Relaxed structures from a DFT study of gaseous V(OH)2; name: dihydroxovanadium

They can include metastable forms and fragments. An ion may have rearranged or come apart. Learned potentials proposed many of the starting structures.

The neutral form of V(OH)2 (2 H, 2 O and 1 V atoms, quartet), relaxed in ωB97X-D3(BJ):
5
pbc="F F F"
V 0.006 0.005 -0.017
O -1.185 -1.108 -0.752
H -1.829 -1.701 -1.128
O 1.189 1.111 0.741
H 1.818 1.693 1.157

The cation of V(OH)2 (2 H, 2 O and 1 V atoms, charge +1, triplet), relaxed in ωB97X-D3(BJ):
5
pbc="F F F"
V 0.005 0.002 -0.012
O -1.138 -1.055 -0.726
H -1.785 -1.648 -1.122
O 1.141 1.056 0.72
H 1.777 1.645 1.14

The anion of V(OH)2 (2 H, 2 O and 1 V atoms, charge -1, triplet), relaxed in ωB97X-D3(BJ):
5
pbc="F F F"
V 0.005 0.005 -0.015
O -1.203 -1.113 -0.772
H -1.842 -1.704 -1.151
O 1.208 1.117 0.758
H 1.832 1.694 1.18
